Relaxed crystal structures

Y16NiW7O48 (P1), relaxed in r2SCAN:
{"group": "P1", "cell": {"a": 10.424, "b": 11.154, "c": 10.441, "alpha": 117.76, "beta": 120.05, "gamma": 76.74}, "sites": [["Y", "1a", 0.897, 0.4656, 0.1715], ["Y", "1a", 0.1071, 0.9652, 0.7973], ["Y", "1a", 0.6032, 0.5323, 0.8197], ["Y", "1a", 0.4013, 0.0359, 0.2294], ["Y", "1a", 0.7838, 0.8715, 0.3099], ["Y", "1a", 0.2224, 0.3742, 0.5677], ["Y", "1a", 0.7194, 0.1265, 0.6548], ["Y", "1a", 0.2833, 0.629, 0.4747], ["Y", "1a", 0.8961, 0.4667, 0.6728], ["Y", "1a", 0.1075, 0.9663, 0.2982], ["Y", "1a", 0.6042, 0.5288, 0.2945], ["Y", "1a", 0.4067, 0.0394, 0.7324], ["Y", "1a", 0.7831, 0.8713, 0.8102], ["Y", "1a", 0.2243, 0.3716, 0.0672], ["Y", "1a", 0.7259, 0.1319, 0.1652], ["Y", "1a", 0.2828, 0.6254, 0.9742], ["Ni", "1a", 0.5013, 0.3616, 0.9102], ["W", "1a", 0.4974, 0.8496, 0.9431], ["W", "1a", 0.9983, 0.6526, 0.0566], ["W", "1a", 0.0078, 0.1522, 0.0997], ["W", "1a", 0.5087, 0.3512, 0.4124], ["W", "1a", 0.4979, 0.8447, 0.4423], ["W", "1a", 0.9959, 0.6525, 0.5546], ["W", "1a", 0.0098, 0.1545, 0.6041], ["O", "1a", 0.1663, 0.0399, 0.5595], ["O", "1a", 0.8476, 0.525, 0.9759], ["O", "1a", 0.3478, 0.9741, 0.8687], ["O", "1a", 0.6584, 0.4691, 0.6139], ["O", "1a", 0.0515, 0.2997, 0.5907], ["O", "1a", 0.9569, 0.7952, 0.2158], ["O", "1a", 0.4558, 0.7047, 0.7445], ["O", "1a", 0.551, 0.2041, 0.4641], ["O", "1a", 0.3643, 0.8205, 0.9989], ["O", "1a", 0.6131, 0.3096, 0.7982], ["O", "1a", 0.1369, 0.1825, 0.32], ["O", "1a", 0.8658, 0.6816, 0.8663], ["O", "1a", 0.3759, 0.2393, 0.7057], ["O", "1a", 0.645, 0.741, 0.0371], ["O", "1a", 0.1388, 0.7652, 0.603], ["O", "1a", 0.8637, 0.2633, 0.6611], ["O", "1a", 0.8904, 0.0673, 0.8634], ["O", "1a", 0.115, 0.5705, 0.7076], ["O", "1a", 0.6142, 0.941, 0.9115], ["O", "1a", 0.3865, 0.434, 0.5252], ["O", "1a", 0.5935, 0.9957, 0.1697], ["O", "1a", 0.4081, 0.4934, 0.8315], ["O", "1a", 0.9163, 0.0055, 0.5841], ["O", "1a", 0.0911, 0.5074, 0.4257], ["O", "1a", 0.1589, 0.0309, 0.0557], ["O", "1a", 0.8455, 0.5282, 0.4769], ["O", "1a", 0.3486, 0.9713, 0.3698], ["O", "1a", 0.6511, 0.4806, 0.0875], ["O", "1a", 0.05, 0.2971, 0.0875], ["O", "1a", 0.9538, 0.7964, 0.7125], ["O", "1a", 0.4522, 0.7037, 0.2406], ["O", "1a", 0.5567, 0.2252, 0.9768], ["O", "1a", 0.365, 0.8212, 0.503], ["O", "1a", 0.6441, 0.3223, 0.3282], ["O", "1a", 0.1402, 0.1811, 0.822], ["O", "1a", 0.8595, 0.6784, 0.3611], ["O", "1a", 0.3644, 0.2378, 0.2056], ["O", "1a", 0.6411, 0.7335, 0.533], ["O", "1a", 0.1424, 0.7641, 0.1079], ["O", "1a", 0.858, 0.2629, 0.1543], ["O", "1a", 0.893, 0.0682, 0.3659], ["O", "1a", 0.1167, 0.5678, 0.2079], ["O", "1a", 0.6169, 0.9316, 0.4102], ["O", "1a", 0.3926, 0.4279, 0.0281], ["O", "1a", 0.5956, 0.992, 0.6691], ["O", "1a", 0.4163, 0.4959, 0.3314], ["O", "1a", 0.9129, 0.0061, 0.0847], ["O", "1a", 0.0926, 0.5065, 0.926]]}

Y16CoW7O48 (P1), relaxed in r2SCAN:
{"group": "P1", "cell": {"a": 10.435, "b": 11.157, "c": 10.439, "alpha": 117.89, "beta": 120.12, "gamma": 76.56}, "sites": [["Y", "1a", 0.897, 0.4656, 0.1715], ["Y", "1a", 0.1051, 0.9667, 0.8013], ["Y", "1a", 0.6024, 0.5287, 0.8196], ["Y", "1a", 0.4004, 0.0363, 0.2325], ["Y", "1a", 0.7824, 0.8742, 0.3149], ["Y", "1a", 0.2201, 0.3763, 0.5714], ["Y", "1a", 0.7182, 0.1339, 0.6655], ["Y", "1a", 0.2816, 0.6311, 0.4786], ["Y", "1a", 0.8965, 0.469, 0.6784], ["Y", "1a", 0.1067, 0.9688, 0.3027], ["Y", "1a", 0.6014, 0.5326, 0.3044], ["Y", "1a", 0.4042, 0.0397, 0.7389], ["Y", "1a", 0.7821, 0.8734, 0.8139], ["Y", "1a", 0.223, 0.3726, 0.0698], ["Y", "1a", 0.7226, 0.1329, 0.1649], ["Y", "1a", 0.2834, 0.626, 0.9787], ["Co", "1a", 0.5036, 0.3536, 0.9154], ["W", "1a", 0.497, 0.8478, 0.9471], ["W", "1a", 0.9983, 0.6559, 0.0615], ["W", "1a", 0.007, 0.1542, 0.105], ["W", "1a", 0.5068, 0.3511, 0.4147], ["W", "1a", 0.497, 0.8488, 0.4479], ["W", "1a", 0.9936, 0.6533, 0.5565], ["W", "1a", 0.008, 0.1559, 0.6074], ["O", "1a", 0.1648, 0.0415, 0.5628], ["O", "1a", 0.8466, 0.5307, 0.9807], ["O", "1a", 0.3462, 0.9725, 0.8731], ["O", "1a", 0.6572, 0.4704, 0.6147], ["O", "1a", 0.0508, 0.3016, 0.5952], ["O", "1a", 0.9555, 0.7986, 0.22], ["O", "1a", 0.4536, 0.7037, 0.7476], ["O", "1a", 0.5503, 0.2053, 0.4678], ["O", "1a", 0.364, 0.8208, 1.0044], ["O", "1a", 0.6304, 0.3171, 0.8174], ["O", "1a", 0.1378, 0.1841, 0.3254], ["O", "1a", 0.8675, 0.6845, 0.8705], ["O", "1a", 0.3715, 0.2449, 0.7208], ["O", "1a", 0.642, 0.7382, 0.0415], ["O", "1a", 0.1355, 0.7665, 0.6046], ["O", "1a", 0.864, 0.2665, 0.6676], ["O", "1a", 0.8899, 0.0685, 0.8682], ["O", "1a", 0.1149, 0.5722, 0.7109], ["O", "1a", 0.6128, 0.9383, 0.9143], ["O", "1a", 0.3858, 0.4339, 0.529], ["O", "1a", 0.5934, 0.9956, 0.1733], ["O", "1a", 0.4091, 0.4908, 0.8354], ["O", "1a", 0.9156, 0.0077, 0.5883], ["O", "1a", 0.0893, 0.5077, 0.4279], ["O", "1a", 0.158, 0.0318, 0.0604], ["O", "1a", 0.8436, 0.5304, 0.4821], ["O", "1a", 0.3476, 0.9743, 0.3747], ["O", "1a", 0.6476, 0.4704, 0.0897], ["O", "1a", 0.0493, 0.2977, 0.0901], ["O", "1a", 0.9516, 0.7977, 0.7144], ["O", "1a", 0.4535, 0.7067, 0.2461], ["O", "1a", 0.5543, 0.2195, 0.9734], ["O", "1a", 0.3634, 0.8232, 0.5068], ["O", "1a", 0.6397, 0.3231, 0.3275], ["O", "1a", 0.1406, 0.1819, 0.826], ["O", "1a", 0.8567, 0.6773, 0.3615], ["O", "1a", 0.3628, 0.2384, 0.2084], ["O", "1a", 0.6393, 0.7363, 0.5391], ["O", "1a", 0.1435, 0.7663, 0.1141], ["O", "1a", 0.8605, 0.2668, 0.1631], ["O", "1a", 0.8909, 0.0713, 0.3699], ["O", "1a", 0.1146, 0.5691, 0.2115], ["O", "1a", 0.6164, 0.9344, 0.4163], ["O", "1a", 0.392, 0.4334, 0.0349], ["O", "1a", 0.5928, 0.9957, 0.6743], ["O", "1a", 0.4134, 0.4976, 0.3355], ["O", "1a", 0.9114, 0.0088, 0.0891], ["O", "1a", 0.0926, 0.5085, 0.9307]]}

Y16CoW7O48 (P1), relaxed in r2SCAN0:
{"group": "P1", "cell": {"a": 10.378, "b": 11.119, "c": 10.369, "alpha": 117.62, "beta": 119.98, "gamma": 76.86}, "sites": [["Y", "1a", 0.897, 0.4656, 0.1715], ["Y", "1a", 0.1064, 0.964, 0.7943], ["Y", "1a", 0.6005, 0.538, 0.8189], ["Y", "1a", 0.3995, 0.0365, 0.2276], ["Y", "1a", 0.7826, 0.8687, 0.3052], ["Y", "1a", 0.2228, 0.3725, 0.5671], ["Y", "1a", 0.7226, 0.1195, 0.6468], ["Y", "1a", 0.2817, 0.6281, 0.4718], ["Y", "1a", 0.8933, 0.4641, 0.667], ["Y", "1a", 0.1055, 0.9633, 0.2926], ["Y", "1a", 0.6028, 0.5282, 0.2898], ["Y", "1a", 0.4022, 0.0412, 0.7247], ["Y", "1a", 0.7817, 0.8707, 0.8076], ["Y", "1a", 0.2228, 0.3713, 0.0643], ["Y", "1a", 0.7265, 0.1305, 0.1639], ["Y", "1a", 0.2808, 0.6261, 0.9694], ["Co", "1a", 0.4929, 0.3629, 0.906], ["W", "1a", 0.4949, 0.8523, 0.9392], ["W", "1a", 0.9958, 0.65, 0.0516], ["W", "1a", 0.0072, 0.1523, 0.0976], ["W", "1a", 0.5077, 0.3509, 0.4109], ["W", "1a", 0.4961, 0.843, 0.438], ["W", "1a", 0.9947, 0.6518, 0.5529], ["W", "1a", 0.0088, 0.1528, 0.5993], ["O", "1a", 0.1614, 0.0355, 0.5532], ["O", "1a", 0.8451, 0.5242, 0.9737], ["O", "1a", 0.3464, 0.9743, 0.8628], ["O", "1a", 0.6566, 0.4679, 0.6117], ["O", "1a", 0.0467, 0.2964, 0.5828], ["O", "1a", 0.9554, 0.7923, 0.2106], ["O", "1a", 0.4557, 0.7074, 0.7421], ["O", "1a", 0.5475, 0.2056, 0.4651], ["O", "1a", 0.3616, 0.8226, 0.994], ["O", "1a", 0.6136, 0.3099, 0.8033], ["O", "1a", 0.1365, 0.1805, 0.3159], ["O", "1a", 0.863, 0.6794, 0.8626], ["O", "1a", 0.3685, 0.2439, 0.7105], ["O", "1a", 0.6416, 0.7433, 0.0335], ["O", "1a", 0.1382, 0.7629, 0.6021], ["O", "1a", 0.8617, 0.2595, 0.6546], ["O", "1a", 0.8897, 0.0669, 0.8609], ["O", "1a", 0.1092, 0.5683, 0.7036], ["O", "1a", 0.6134, 0.9418, 0.9092], ["O", "1a", 0.3856, 0.4343, 0.5226], ["O", "1a", 0.5905, 0.996, 0.1655], ["O", "1a", 0.4057, 0.496, 0.8269], ["O", "1a", 0.9145, 0.0042, 0.5807], ["O", "1a", 0.0902, 0.5078, 0.4251], ["O", "1a", 0.1574, 0.031, 0.0525], ["O", "1a", 0.8431, 0.5279, 0.4723], ["O", "1a", 0.3474, 0.9699, 0.3672], ["O", "1a", 0.6506, 0.4757, 0.081], ["O", "1a", 0.049, 0.2962, 0.0849], ["O", "1a", 0.9527, 0.7954, 0.7096], ["O", "1a", 0.4516, 0.7034, 0.2369], ["O", "1a", 0.5533, 0.2228, 0.9753], ["O", "1a", 0.3637, 0.8195, 0.4976], ["O", "1a", 0.6433, 0.3221, 0.3274], ["O", "1a", 0.1381, 0.1802, 0.8166], ["O", "1a", 0.8601, 0.6783, 0.36], ["O", "1a", 0.3648, 0.2381, 0.2046], ["O", "1a", 0.6394, 0.7339, 0.5292], ["O", "1a", 0.1394, 0.7611, 0.1026], ["O", "1a", 0.8582, 0.261, 0.151], ["O", "1a", 0.8915, 0.0648, 0.3618], ["O", "1a", 0.1146, 0.5661, 0.2039], ["O", "1a", 0.6143, 0.9303, 0.4045], ["O", "1a", 0.3903, 0.4289, 0.0234], ["O", "1a", 0.5936, 0.9909, 0.6635], ["O", "1a", 0.4159, 0.4944, 0.3289], ["O", "1a", 0.9123, 0.0057, 0.0816], ["O", "1a", 0.0893, 0.5049, 0.9219]]}

Y16FeW7O48 (P1), relaxed in r2SCAN:
{"group": "P1", "cell": {"a": 10.425, "b": 11.161, "c": 10.429, "alpha": 117.62, "beta": 120.09, "gamma": 76.78}, "sites": [["Y", "1a", 0.897, 0.4656, 0.1715], ["Y", "1a", 0.1016, 0.9662, 0.7933], ["Y", "1a", 0.5958, 0.5342, 0.8131], ["Y", "1a", 0.3962, 0.0351, 0.2252], ["Y", "1a", 0.7779, 0.8708, 0.3038], ["Y", "1a", 0.2187, 0.3742, 0.5654], ["Y", "1a", 0.7181, 0.1212, 0.6472], ["Y", "1a", 0.2782, 0.6284, 0.4705], ["Y", "1a", 0.8911, 0.4649, 0.6683], ["Y", "1a", 0.102, 0.9648, 0.2934], ["Y", "1a", 0.6007, 0.5309, 0.2975], ["Y", "1a", 0.4042, 0.0429, 0.7327], ["Y", "1a", 0.778, 0.8712, 0.806], ["Y", "1a", 0.2183, 0.3693, 0.0615], ["Y", "1a", 0.7148, 0.1338, 0.1524], ["Y", "1a", 0.2784, 0.6259, 0.97], ["Fe", "1a", 0.4973, 0.356, 0.9123], ["W", "1a", 0.4913, 0.8494, 0.9385], ["W", "1a", 0.9922, 0.6511, 0.0514], ["W", "1a", 0.0041, 0.1523, 0.0981], ["W", "1a", 0.5039, 0.3496, 0.4082], ["W", "1a", 0.4917, 0.844, 0.4378], ["W", "1a", 0.9915, 0.6534, 0.5523], ["W", "1a", 0.0041, 0.1532, 0.5961], ["O", "1a", 0.1612, 0.0394, 0.5549], ["O", "1a", 0.8399, 0.524, 0.9721], ["O", "1a", 0.3417, 0.9714, 0.8624], ["O", "1a", 0.6532, 0.469, 0.6094], ["O", "1a", 0.0466, 0.2997, 0.5861], ["O", "1a", 0.9511, 0.7938, 0.2106], ["O", "1a", 0.4499, 0.7041, 0.7396], ["O", "1a", 0.5451, 0.2042, 0.4627], ["O", "1a", 0.3587, 0.8203, 0.9955], ["O", "1a", 0.6076, 0.3079, 0.7999], ["O", "1a", 0.1363, 0.1805, 0.3172], ["O", "1a", 0.8595, 0.6802, 0.8616], ["O", "1a", 0.3698, 0.2409, 0.7035], ["O", "1a", 0.6374, 0.7388, 0.0327], ["O", "1a", 0.1334, 0.7652, 0.599], ["O", "1a", 0.8581, 0.2615, 0.6549], ["O", "1a", 0.8852, 0.0682, 0.8601], ["O", "1a", 0.1095, 0.5706, 0.7045], ["O", "1a", 0.609, 0.9372, 0.9049], ["O", "1a", 0.3826, 0.4336, 0.5223], ["O", "1a", 0.5879, 0.9951, 0.1635], ["O", "1a", 0.4049, 0.4934, 0.8291], ["O", "1a", 0.9103, 0.0042, 0.5783], ["O", "1a", 0.0879, 0.5079, 0.4242], ["O", "1a", 0.1544, 0.0306, 0.0513], ["O", "1a", 0.8408, 0.5286, 0.4745], ["O", "1a", 0.3427, 0.9686, 0.363], ["O", "1a", 0.6483, 0.4689, 0.0852], ["O", "1a", 0.046, 0.2963, 0.0832], ["O", "1a", 0.9486, 0.7968, 0.7089], ["O", "1a", 0.4499, 0.7023, 0.2365], ["O", "1a", 0.5465, 0.2157, 0.9657], ["O", "1a", 0.3586, 0.819, 0.4958], ["O", "1a", 0.6394, 0.3224, 0.3255], ["O", "1a", 0.1341, 0.1802, 0.8163], ["O", "1a", 0.8546, 0.6773, 0.3571], ["O", "1a", 0.3602, 0.2369, 0.2017], ["O", "1a", 0.6358, 0.7329, 0.53], ["O", "1a", 0.1367, 0.7622, 0.1033], ["O", "1a", 0.8602, 0.2652, 0.1586], ["O", "1a", 0.8873, 0.0682, 0.3602], ["O", "1a", 0.1101, 0.5658, 0.2032], ["O", "1a", 0.6114, 0.9306, 0.4039], ["O", "1a", 0.386, 0.4293, 0.0215], ["O", "1a", 0.5901, 0.9902, 0.6619], ["O", "1a", 0.4105, 0.4945, 0.3265], ["O", "1a", 0.9077, 0.0065, 0.0804], ["O", "1a", 0.0868, 0.5053, 0.922]]}

Y16FeW7O48 (P1), relaxed in r2SCAN0:
{"group": "P1", "cell": {"a": 10.384, "b": 11.118, "c": 10.366, "alpha": 117.51, "beta": 120.12, "gamma": 76.77}, "sites": [["Y", "1a", 0.897, 0.4656, 0.1715], ["Y", "1a", 0.1021, 0.9658, 0.792], ["Y", "1a", 0.5966, 0.538, 0.8143], ["Y", "1a", 0.397, 0.0362, 0.2257], ["Y", "1a", 0.7783, 0.8701, 0.3021], ["Y", "1a", 0.2194, 0.3732, 0.5652], ["Y", "1a", 0.7211, 0.1182, 0.6438], ["Y", "1a", 0.2784, 0.6287, 0.4699], ["Y", "1a", 0.8907, 0.4642, 0.6665], ["Y", "1a", 0.1022, 0.9639, 0.2916], ["Y", "1a", 0.6012, 0.5311, 0.2955], ["Y", "1a", 0.4035, 0.0462, 0.7314], ["Y", "1a", 0.7783, 0.8711, 0.8054], ["Y", "1a", 0.2175, 0.3683, 0.06], ["Y", "1a", 0.7145, 0.1351, 0.1516], ["Y", "1a", 0.2781, 0.6285, 0.9691], ["Fe", "1a", 0.4925, 0.3559, 0.9096], ["W", "1a", 0.4911, 0.8517, 0.9372], ["W", "1a", 0.9925, 0.6505, 0.0504], ["W", "1a", 0.0047, 0.1521, 0.0969], ["W", "1a", 0.5046, 0.3507, 0.4092], ["W", "1a", 0.4916, 0.844, 0.4369], ["W", "1a", 0.9919, 0.6534, 0.5518], ["W", "1a", 0.0043, 0.1528, 0.5934], ["O", "1a", 0.1595, 0.038, 0.5524], ["O", "1a", 0.8406, 0.5252, 0.9725], ["O", "1a", 0.3419, 0.9719, 0.86], ["O", "1a", 0.6533, 0.4693, 0.6096], ["O", "1a", 0.0439, 0.2984, 0.5818], ["O", "1a", 0.9522, 0.7928, 0.209], ["O", "1a", 0.4508, 0.7065, 0.7397], ["O", "1a", 0.544, 0.2061, 0.4644], ["O", "1a", 0.3588, 0.8221, 0.9938], ["O", "1a", 0.6141, 0.3099, 0.8032], ["O", "1a", 0.1369, 0.1798, 0.3151], ["O", "1a", 0.8597, 0.6795, 0.8609], ["O", "1a", 0.3646, 0.2456, 0.7095], ["O", "1a", 0.637, 0.7412, 0.0317], ["O", "1a", 0.1335, 0.7641, 0.5985], ["O", "1a", 0.8585, 0.2597, 0.6518], ["O", "1a", 0.8865, 0.0676, 0.8591], ["O", "1a", 0.1089, 0.5699, 0.7031], ["O", "1a", 0.6091, 0.9386, 0.9046], ["O", "1a", 0.3839, 0.435, 0.5233], ["O", "1a", 0.5871, 0.9959, 0.1616], ["O", "1a", 0.406, 0.4936, 0.8291], ["O", "1a", 0.9106, 0.004, 0.5765], ["O", "1a", 0.0881, 0.5086, 0.4243], ["O", "1a", 0.155, 0.0317, 0.0507], ["O", "1a", 0.8413, 0.5292, 0.4735], ["O", "1a", 0.3433, 0.9689, 0.3628], ["O", "1a", 0.6482, 0.4668, 0.0817], ["O", "1a", 0.0451, 0.2959, 0.0815], ["O", "1a", 0.9495, 0.7961, 0.708], ["O", "1a", 0.4502, 0.7032, 0.2361], ["O", "1a", 0.5446, 0.2172, 0.9656], ["O", "1a", 0.3591, 0.819, 0.4937], ["O", "1a", 0.6402, 0.3236, 0.3276], ["O", "1a", 0.1335, 0.1798, 0.8134], ["O", "1a", 0.8557, 0.6773, 0.357], ["O", "1a", 0.3616, 0.2384, 0.2033], ["O", "1a", 0.6359, 0.7341, 0.529], ["O", "1a", 0.1361, 0.7613, 0.1015], ["O", "1a", 0.8616, 0.2641, 0.1573], ["O", "1a", 0.8873, 0.0673, 0.3584], ["O", "1a", 0.1102, 0.5652, 0.2017], ["O", "1a", 0.6107, 0.9303, 0.4015], ["O", "1a", 0.3875, 0.4315, 0.0232], ["O", "1a", 0.59, 0.9902, 0.6597], ["O", "1a", 0.4112, 0.494, 0.3262], ["O", "1a", 0.9085, 0.0072, 0.0791], ["O", "1a", 0.087, 0.5057, 0.9214]]}

Y16RuW7O48 (P1), relaxed in r2SCAN:
{"group": "P1", "cell": {"a": 10.435, "b": 11.207, "c": 10.438, "alpha": 117.9, "beta": 120.01, "gamma": 76.55}, "sites": [["Y", "1a", 0.897, 0.4656, 0.1715], ["Y", "1a", 0.1058, 0.9675, 0.7978], ["Y", "1a", 0.604, 0.5331, 0.8154], ["Y", "1a", 0.4006, 0.0361, 0.23], ["Y", "1a", 0.7836, 0.8737, 0.3113], ["Y", "1a", 0.2193, 0.3764, 0.5656], ["Y", "1a", 0.7223, 0.1295, 0.66], ["Y", "1a", 0.2837, 0.6296, 0.4758], ["Y", "1a", 0.899, 0.4675, 0.6754], ["Y", "1a", 0.1065, 0.9674, 0.2988], ["Y", "1a", 0.6068, 0.5339, 0.3084], ["Y", "1a", 0.4039, 0.0343, 0.7328], ["Y", "1a", 0.7836, 0.8725, 0.8109], ["Y", "1a", 0.2218, 0.3716, 0.0685], ["Y", "1a", 0.7206, 0.1313, 0.1578], ["Y", "1a", 0.2831, 0.6303, 0.975], ["Ru", "1a", 0.5007, 0.3485, 0.9057], ["W", "1a", 0.4981, 0.8474, 0.9445], ["W", "1a", 0.9993, 0.6541, 0.0585], ["W", "1a", 0.0078, 0.1538, 0.1026], ["W", "1a", 0.5087, 0.3493, 0.4114], ["W", "1a", 0.4981, 0.8471, 0.4433], ["W", "1a", 0.996, 0.6549, 0.5561], ["W", "1a", 0.0086, 0.155, 0.6028], ["O", "1a", 0.162, 0.035, 0.5582], ["O", "1a", 0.8474, 0.5312, 0.9804], ["O", "1a", 0.3469, 0.9696, 0.8695], ["O", "1a", 0.6586, 0.4707, 0.6111], ["O", "1a", 0.0526, 0.2994, 0.5915], ["O", "1a", 0.9566, 0.7974, 0.2165], ["O", "1a", 0.4545, 0.7034, 0.7447], ["O", "1a", 0.5503, 0.2057, 0.4679], ["O", "1a", 0.3658, 0.8208, 1.0042], ["O", "1a", 0.6391, 0.3199, 0.8244], ["O", "1a", 0.1407, 0.1819, 0.3218], ["O", "1a", 0.8683, 0.682, 0.8671], ["O", "1a", 0.3657, 0.2362, 0.7044], ["O", "1a", 0.6426, 0.7376, 0.0388], ["O", "1a", 0.1401, 0.7653, 0.6055], ["O", "1a", 0.8645, 0.2652, 0.6634], ["O", "1a", 0.8904, 0.0689, 0.8658], ["O", "1a", 0.1142, 0.5714, 0.7085], ["O", "1a", 0.6152, 0.932, 0.9095], ["O", "1a", 0.3875, 0.4336, 0.5258], ["O", "1a", 0.5937, 0.9949, 0.1696], ["O", "1a", 0.4074, 0.4949, 0.8268], ["O", "1a", 0.9137, 0.0082, 0.5856], ["O", "1a", 0.0909, 0.5084, 0.426], ["O", "1a", 0.1593, 0.0323, 0.0562], ["O", "1a", 0.8465, 0.5311, 0.4814], ["O", "1a", 0.3475, 0.9703, 0.3692], ["O", "1a", 0.6554, 0.4725, 0.1018], ["O", "1a", 0.0501, 0.2975, 0.0881], ["O", "1a", 0.9544, 0.7987, 0.7142], ["O", "1a", 0.4548, 0.7034, 0.2428], ["O", "1a", 0.5508, 0.2031, 0.9658], ["O", "1a", 0.366, 0.82, 0.5029], ["O", "1a", 0.6426, 0.3218, 0.3267], ["O", "1a", 0.1409, 0.1821, 0.8225], ["O", "1a", 0.8615, 0.6807, 0.3641], ["O", "1a", 0.3649, 0.2374, 0.2059], ["O", "1a", 0.6423, 0.7367, 0.5365], ["O", "1a", 0.1431, 0.7653, 0.1094], ["O", "1a", 0.8641, 0.2654, 0.1633], ["O", "1a", 0.8917, 0.0702, 0.3667], ["O", "1a", 0.1164, 0.5687, 0.209], ["O", "1a", 0.6161, 0.9329, 0.4105], ["O", "1a", 0.3919, 0.4307, 0.0274], ["O", "1a", 0.5938, 0.9938, 0.669], ["O", "1a", 0.4144, 0.4946, 0.331], ["O", "1a", 0.9129, 0.0079, 0.0857], ["O", "1a", 0.0952, 0.5074, 0.9287]]}

Y16MnW7O48 (P1), relaxed in r2SCAN:
{"group": "P1", "cell": {"a": 10.438, "b": 11.189, "c": 10.401, "alpha": 117.79, "beta": 120.06, "gamma": 76.71}, "sites": [["Y", "1a", 0.897, 0.4656, 0.1715], ["Y", "1a", 0.1015, 0.9682, 0.7973], ["Y", "1a", 0.5948, 0.5349, 0.8254], ["Y", "1a", 0.3975, 0.0391, 0.2329], ["Y", "1a", 0.779, 0.8733, 0.3088], ["Y", "1a", 0.2143, 0.3777, 0.5667], ["Y", "1a", 0.7215, 0.1236, 0.655], ["Y", "1a", 0.2795, 0.6308, 0.4761], ["Y", "1a", 0.8896, 0.4669, 0.6727], ["Y", "1a", 0.1028, 0.9666, 0.2983], ["Y", "1a", 0.6028, 0.532, 0.2993], ["Y", "1a", 0.4045, 0.0412, 0.737], ["Y", "1a", 0.7788, 0.872, 0.8104], ["Y", "1a", 0.2195, 0.3704, 0.0686], ["Y", "1a", 0.712, 0.1365, 0.1549], ["Y", "1a", 0.2774, 0.6306, 0.9734], ["Mn", "1a", 0.4794, 0.35, 0.9041], ["W", "1a", 0.4915, 0.8507, 0.944], ["W", "1a", 0.9951, 0.653, 0.0566], ["W", "1a", 0.0041, 0.1536, 0.1033], ["W", "1a", 0.5063, 0.3538, 0.4174], ["W", "1a", 0.4936, 0.8456, 0.4421], ["W", "1a", 0.9893, 0.6552, 0.5543], ["W", "1a", 0.0044, 0.1558, 0.6008], ["O", "1a", 0.1609, 0.0402, 0.5599], ["O", "1a", 0.8426, 0.5297, 0.9773], ["O", "1a", 0.3412, 0.9703, 0.8656], ["O", "1a", 0.6535, 0.4717, 0.621], ["O", "1a", 0.0462, 0.302, 0.5911], ["O", "1a", 0.9535, 0.7956, 0.2166], ["O", "1a", 0.449, 0.7039, 0.7459], ["O", "1a", 0.5449, 0.2093, 0.4743], ["O", "1a", 0.3593, 0.8234, 1.0028], ["O", "1a", 0.6244, 0.317, 0.8243], ["O", "1a", 0.1369, 0.1813, 0.3226], ["O", "1a", 0.8655, 0.6829, 0.8664], ["O", "1a", 0.3648, 0.2406, 0.7075], ["O", "1a", 0.6372, 0.7406, 0.0401], ["O", "1a", 0.1304, 0.7666, 0.5995], ["O", "1a", 0.8592, 0.2638, 0.6612], ["O", "1a", 0.8866, 0.0691, 0.8653], ["O", "1a", 0.1055, 0.5742, 0.7075], ["O", "1a", 0.6094, 0.9351, 0.9085], ["O", "1a", 0.3796, 0.436, 0.5243], ["O", "1a", 0.5882, 0.9978, 0.1692], ["O", "1a", 0.395, 0.4919, 0.8251], ["O", "1a", 0.9102, 0.0072, 0.5839], ["O", "1a", 0.0859, 0.51, 0.4264], ["O", "1a", 0.1557, 0.0334, 0.0569], ["O", "1a", 0.8398, 0.5297, 0.4776], ["O", "1a", 0.3439, 0.9696, 0.3685], ["O", "1a", 0.646, 0.465, 0.0701], ["O", "1a", 0.0472, 0.2973, 0.0883], ["O", "1a", 0.9471, 0.8, 0.711], ["O", "1a", 0.4532, 0.7034, 0.2397], ["O", "1a", 0.5398, 0.2126, 0.9694], ["O", "1a", 0.3615, 0.8194, 0.5009], ["O", "1a", 0.6431, 0.3262, 0.3358], ["O", "1a", 0.135, 0.1826, 0.8222], ["O", "1a", 0.8497, 0.6762, 0.3568], ["O", "1a", 0.3638, 0.2395, 0.2091], ["O", "1a", 0.637, 0.7336, 0.5333], ["O", "1a", 0.1396, 0.7648, 0.11], ["O", "1a", 0.861, 0.2672, 0.1642], ["O", "1a", 0.8878, 0.0703, 0.3652], ["O", "1a", 0.1127, 0.5667, 0.2081], ["O", "1a", 0.6123, 0.9333, 0.4092], ["O", "1a", 0.3899, 0.433, 0.0304], ["O", "1a", 0.5916, 0.9917, 0.6672], ["O", "1a", 0.4153, 0.4974, 0.3339], ["O", "1a", 0.908, 0.0085, 0.0851], ["O", "1a", 0.0902, 0.5066, 0.927]]}
